Relaxed structures: monolayer MoSi2N4 on CoSi2(110)

The learned potential PET-MAD placed the sheet on the contact. DFT then relaxed the sheet and the contact's outer planes.

The sheet on a slab of the contact (Co20Mo11N44Si62), relaxed in r2SCAN+rVV10:
137
Lattice="-1.4446 7.5066 0 -10.1125 -2.5022 0 0 0 32.0601" pbc="T T F"
Si -7.584 -1.877 7.116
Si -5.056 -1.251 7.116
Si -2.528 -0.626 7.116
Co -9.21 -0.313 7.068
Si 0 0 7.116
Co -4.153 0.938 7.068
Si -8.307 1.877 7.116
Si -5.779 2.502 7.116
Si -3.25 3.128 7.116
Co -9.932 3.441 7.068
Si -0.722 3.753 7.116
Co -4.876 4.692 7.068
Si -7.946 0 8.933
Si -5.417 0.626 8.933
Si -2.889 1.251 8.933
Si -0.361 1.877 8.933
Si -8.668 3.753 8.933
Si -6.14 4.379 8.933
Si -3.612 5.004 8.933
Si -1.083 5.63 8.933
Co -6.32 -1.564 8.987
Co -1.264 -0.313 8.987
Co -7.043 2.189 8.987
Co -1.986 3.441 8.987
Si -7.584 -1.877 10.843
Si -5.056 -1.251 10.843
Si -2.528 -0.626 10.843
Co -9.21 -0.313 10.844
Si 0 0 10.843
Co -4.153 0.938 10.844
Si -8.307 1.877 10.843
Si -5.779 2.502 10.843
Si -3.25 3.128 10.843
Co -9.932 3.441 10.844
Si -0.722 3.753 10.843
Co -4.876 4.692 10.844
Co -6.32 -1.564 12.713
Co -1.264 -0.313 12.713
Si -7.946 0 12.744
Si -5.417 0.626 12.744
Si -2.889 1.251 12.744
Si -0.361 1.877 12.744
Co -7.043 2.189 12.713
Co -1.986 3.441 12.713
Si -8.668 3.753 12.744
Si -6.14 4.379 12.744
Si -3.612 5.004 12.744
Si -1.083 5.63 12.744
Si -5.033 -1.19 14.549
Si -8.329 1.813 14.547
Si -5.756 2.564 14.548
Si -9.055 5.567 14.546
Si -10.095 -2.443 14.555
Co -9.21 -0.314 14.605
Co -4.155 0.939 14.625
Si -10.815 1.31 14.551
Si -3.268 3.07 14.559
Co -9.931 3.438 14.61
Co -4.874 4.695 14.603
Si -3.989 6.825 14.552
N -8.621 -1.633 18.039
N -10.065 0.867 18.039
N -7.176 0.869 18.034
N -4.286 0.868 18.023
N -1.397 0.866 18.034
N -8.622 3.37 18.034
N -5.731 3.371 18.035
N -2.841 3.37 18.036
N -7.178 5.873 18.033
N -4.287 5.87 18.035
N -1.397 5.872 18.036
Si -10.066 -0.801 18.529
Si -7.177 -0.799 18.527
Si -4.287 -0.801 18.525
Si -8.621 1.702 18.528
Si -5.732 1.702 18.524
Si -2.84 1.701 18.524
Si -10.066 4.204 18.529
Si -7.177 4.204 18.526
Si -4.286 4.203 18.529
Si -1.397 4.204 18.529
Si -2.841 6.705 18.527
N -10.066 -0.801 20.263
N -7.176 -0.8 20.262
N -4.287 -0.799 20.259
N -8.621 1.702 20.262
N -5.73 1.701 20.259
N -2.843 1.701 20.259
N -10.065 4.204 20.263
N -7.177 4.204 20.26
N -4.286 4.204 20.262
N -1.397 4.204 20.263
N -2.842 6.705 20.262
Mo -10.065 -2.469 21.507
Mo -8.621 0.034 21.507
Mo -5.731 0.034 21.505
Mo -2.842 0.033 21.505
Mo -10.065 2.536 21.507
Mo -7.176 2.536 21.505
Mo -4.287 2.535 21.505
Mo -1.398 2.535 21.506
Mo -8.621 5.038 21.506
Mo -5.732 5.038 21.505
Mo -2.842 5.038 21.507
N -10.066 -0.8 22.752
N -7.176 -0.8 22.751
N -4.287 -0.801 22.75
N -8.62 1.702 22.751
N -5.731 1.702 22.75
N -2.843 1.701 22.75
N -10.065 4.204 22.752
N -7.176 4.204 22.75
N -4.287 4.204 22.751
N -1.398 4.204 22.752
N -2.843 6.706 22.751
Si -10.065 -0.8 24.486
Si -7.176 -0.801 24.486
Si -4.287 -0.801 24.485
Si -8.62 1.702 24.486
Si -5.731 1.702 24.485
Si -2.842 1.702 24.485
Si -10.065 4.204 24.486
Si -7.176 4.204 24.485
Si -4.287 4.204 24.485
Si -1.397 4.204 24.486
Si -2.842 6.706 24.486
N -8.621 -1.634 24.982
N -10.065 0.868 24.982
N -7.176 0.868 24.982
N -4.287 0.867 24.981
N -1.398 0.868 24.982
N -8.62 3.37 24.982
N -5.731 3.37 24.981
N -2.842 3.37 24.982
N -7.176 5.872 24.981
N -4.287 5.872 24.982
N -1.398 5.872 24.982

The sheet on a slab of the contact (Co24Mo11N44Si70), relaxed in r2SCAN+rVV10:
149
Lattice="-1.4446 7.5066 0 -10.1125 -2.5022 0 0 0 33.9486" pbc="T T F"
Co -6.32 -1.564 7.034
Co -1.264 -0.313 7.034
Co -7.043 2.189 7.034
Co -1.986 3.441 7.034
Si -7.946 0 7.111
Si -5.417 0.626 7.111
Si -2.889 1.251 7.111
Si -0.361 1.877 7.111
Si -8.668 3.753 7.111
Si -6.14 4.379 7.111
Si -3.612 5.004 7.111
Si -1.083 5.63 7.111
Si -7.584 -1.877 8.907
Si -5.056 -1.251 8.907
Si -2.528 -0.626 8.907
Si 0 0 8.907
Si -8.307 1.877 8.907
Si -5.779 2.502 8.907
Si -3.25 3.128 8.907
Si -0.722 3.753 8.907
Co -9.21 -0.313 8.976
Co -4.153 0.938 8.976
Co -9.932 3.441 8.976
Co -4.876 4.692 8.976
Co -6.32 -1.564 10.807
Co -1.264 -0.313 10.807
Co -7.043 2.189 10.807
Co -1.986 3.441 10.807
Si -7.946 0 10.85
Si -5.417 0.626 10.85
Si -2.889 1.251 10.85
Si -0.361 1.877 10.85
Si -8.668 3.753 10.85
Si -6.14 4.379 10.85
Si -3.612 5.004 10.85
Si -1.083 5.63 10.85
Si -7.584 -1.877 12.698
Si -5.056 -1.251 12.698
Si -2.528 -0.626 12.698
Co -9.21 -0.313 12.744
Si 0 0 12.698
Co -4.153 0.938 12.744
Si -8.307 1.877 12.698
Si -5.779 2.502 12.698
Si -3.25 3.128 12.698
Co -9.932 3.441 12.744
Si -0.722 3.753 12.698
Co -4.876 4.692 12.744
Co -6.32 -1.564 14.572
Co -1.264 -0.313 14.572
Si -7.946 0 14.642
Si -5.417 0.626 14.642
Si -2.889 1.251 14.642
Si -0.361 1.877 14.642
Co -7.043 2.189 14.572
Co -1.986 3.441 14.572
Si -8.668 3.753 14.642
Si -6.14 4.379 14.642
Si -3.612 5.004 14.642
Si -1.083 5.63 14.642
Si -5.063 -1.204 16.432
Si -0.012 0.045 16.439
Si -8.3 1.826 16.431
Si -5.786 2.55 16.432
Si -3.237 3.084 16.442
Si -0.734 3.798 16.435
Si -9.026 5.58 16.43
Si -3.958 6.84 16.436
Co -9.209 -0.314 16.515
Co -4.155 0.938 16.536
Co -9.93 3.438 16.518
Co -4.875 4.694 16.514
N -8.624 -1.635 19.928
N -10.067 0.864 19.928
N -7.179 0.866 19.925
N -4.288 0.866 19.909
N -1.399 0.865 19.926
N -8.625 3.368 19.924
N -5.733 3.37 19.925
N -2.844 3.368 19.929
N -7.18 5.87 19.926
N -4.29 5.867 19.924
N -1.398 5.87 19.926
Si -10.069 -0.803 20.421
Si -7.179 -0.801 20.418
Si -4.29 -0.803 20.415
Si -8.623 1.699 20.418
Si -5.734 1.7 20.413
Si -2.842 1.699 20.415
Si -10.068 4.203 20.42
Si -7.18 4.202 20.416
Si -4.288 4.201 20.421
Si -1.399 4.202 20.419
Si -2.844 6.703 20.416
N -4.289 -0.801 22.149
N -5.732 1.699 22.148
N -2.846 1.698 22.15
N -10.068 -0.803 22.154
N -7.179 -0.802 22.152
N -8.623 1.7 22.152
N -10.068 4.202 22.154
N -7.179 4.202 22.151
N -4.289 4.202 22.153
N -1.399 4.202 22.153
N -2.844 6.703 22.151
Mo -10.068 -2.471 23.397
Mo -8.623 0.031 23.397
Mo -5.734 0.032 23.395
Mo -2.844 0.031 23.395
Mo -10.067 2.533 23.397
Mo -7.178 2.533 23.395
Mo -4.289 2.533 23.396
Mo -1.4 2.533 23.396
Mo -8.623 5.036 23.397
Mo -5.734 5.036 23.395
Mo -2.844 5.036 23.397
N -10.068 -0.803 24.642
N -7.178 -0.803 24.641
N -4.289 -0.803 24.64
N -8.622 1.7 24.641
N -5.734 1.699 24.64
N -2.845 1.699 24.64
N -10.068 4.202 24.642
N -7.178 4.201 24.64
N -4.29 4.202 24.641
N -1.4 4.201 24.641
N -2.845 6.704 24.641
Si -10.068 -0.803 26.376
Si -7.178 -0.803 26.376
Si -4.289 -0.803 26.375
Si -8.623 1.699 26.376
Si -5.734 1.699 26.375
Si -2.845 1.699 26.375
Si -10.068 4.202 26.376
Si -7.178 4.201 26.375
Si -4.289 4.201 26.375
Si -1.4 4.202 26.376
Si -2.845 6.704 26.376
N -8.623 -1.637 26.872
N -10.068 0.865 26.872
N -7.178 0.865 26.872
N -4.289 0.865 26.871
N -1.4 0.865 26.872
N -8.623 3.368 26.872
N -5.734 3.367 26.871
N -2.845 3.367 26.872
N -7.178 5.87 26.871
N -4.289 5.87 26.871
N -1.4 5.87 26.872
